Relaxed structures: CrAlSe3

Sheets with different numbers of (010) layers were taken from layered CrAlSe3, stacked as in the bulk. Indices refer to the conventional cell of the ordered crystal (Cmc21). Each sheet stands free in vacuum, and its atoms and in-plane lattice relaxed.

A sheet of CrAlSe3 (Cmc21), 1 layer, spin-polarized, relaxed in r2SCAN+rVV10:
10
Lattice="3.7636 0 0 0 6.1422 0 0 0 20.1975" pbc="T T F"
Se 1.882 1.014 6.544
Se 0 3.809 7.342
Al 0 6.138 7.604
Cr 1.882 2.646 8.563
Se 0 1.245 9.663
Se 1.882 4.316 10.534
Cr 0 5.717 11.635
Al 1.882 3.067 12.593
Se 1.882 0.738 12.856
Se 0 4.085 13.654

A sheet of CrAlSe3 (Cmc21), 1 layer, spin-polarized, relaxed in rVV10:
10
Lattice="3.8114 0 0 0 6.2166 0 0 0 20.1975" pbc="T T F"
Se 1.906 1.039 6.499
Se 0 3.843 7.304
Al 0 6.207 7.567
Cr 1.906 2.685 8.553
Se 0 1.259 9.655
Se 1.906 4.368 10.542
Cr 0 5.793 11.645
Al 1.906 3.098 12.63
Se 1.906 0.735 12.893
Se 0 4.148 13.698

A sheet of CrAlSe3 (Cmc21), 2 layers, spin-polarized, relaxed in r2SCAN+rVV10:
20
Lattice="3.7675 0 0 0 6.1405 0 0 0 29.8919" pbc="T T F"
Se 1.884 1.014 6.543
Se 0 3.808 7.344
Al 0 6.137 7.602
Cr 1.884 2.644 8.563
Se 0 1.245 9.661
Se 1.884 4.308 10.539
Cr 0 5.714 11.629
Al 1.884 3.068 12.606
Se 1.884 0.735 12.848
Se 0 4.095 13.657
Se 0 1.024 16.235
Se 1.884 3.806 17.044
Al 1.884 6.138 17.286
Cr 0 2.643 18.263
Se 1.884 1.238 19.353
Se 0 4.315 20.23
Cr 1.884 5.715 21.329
Al 0 3.067 22.29
Se 0 0.738 22.548
Se 1.884 4.084 23.349

A sheet of CrAlSe3 (Cmc21), 2 layers, spin-polarized, relaxed in rVV10:
20
Lattice="3.8168 0 0 0 6.2169 0 0 0 29.8919" pbc="T T F"
Se 1.908 1.039 6.494
Se 0 3.844 7.301
Al 0 6.208 7.56
Cr 1.908 2.684 8.547
Se 0 1.261 9.648
Se 1.908 4.363 10.54
Cr 0 5.791 11.633
Al 1.908 3.099 12.633
Se 1.908 0.731 12.879
Se 0 4.156 13.692
Se 0 1.047 16.2
Se 1.908 3.84 17.013
Al 1.908 6.208 17.259
Cr 0 2.682 18.259
Se 1.908 1.254 19.352
Se 0 4.369 20.244
Cr 1.908 5.793 21.345
Al 0 3.099 22.332
Se 0 0.735 22.591
Se 1.908 4.148 23.398
